Relaxed structures from a DFT study of the gas-phase ligand exchange RhCl3 + AlH3 → RhHCl2 + AlH2Cl

They can include metastable forms and fragments. Learned potentials proposed many of the starting structures.

A free molecule (3 Cl and 1 Rh atoms, singlet), relaxed in ωB97X-D3(BJ):
4
pbc="F F F"
Rh 0.203 0.254 0.572
Cl 1.501 0.688 -1.095
Cl 0.035 -1.896 0.573
Cl -1.739 0.954 -0.05

A free molecule (3 Cl and 1 Rh atoms, triplet), relaxed in ωB97X-D3(BJ):
4
pbc="F F F"
Rh -0.195 0.134 0.188
Cl 1.096 0.841 1.791
Cl -2.102 -0.144 -0.824
Cl 1.202 -0.832 -1.156

A free molecule (3 Cl and 1 Rh atoms, quintet), relaxed in ωB97X-D3(BJ):
4
pbc="F F F"
Rh -0.002 -0.001 0
Cl 0.511 -0.673 2.046
Cl -1.999 -0.438 -0.85
Cl 1.49 1.113 -1.197

A free molecule (2 Cl, 1 H and 1 Rh atoms, triplet), relaxed in ωB97X-D3(BJ):
4
pbc="F F F"
Rh -0.076 0.312 -0.116
Cl 1.338 1.053 1.39
Cl -1.514 -0.288 -1.66
H 0.251 -1.076 0.387

A free molecule (2 Cl, 1 H and 1 Rh atoms, singlet), relaxed in ωB97X-D3(BJ):
4
pbc="F F F"
Rh -0.525 -0.343 0.341
Cl 1.517 -0.556 1.029
Cl -0.535 -0.245 -1.822
H -0.456 1.144 0.452

The products' complex (1 Al, 3 Cl, 3 H and 1 Rh atoms, singlet), relaxed in ωB97X-D3(BJ):
8
pbc="F F F"
Rh 0.67 -0.912 -0.732
Cl 2.031 0.556 0.581
Cl -0.42 -2.352 -2.011
Cl -0.934 0.387 2.585
Al -0.141 0.946 0.727
H -0.464 -1.053 0.259
H -0.668 2.227 0.003
H -0.073 0.201 -1.413
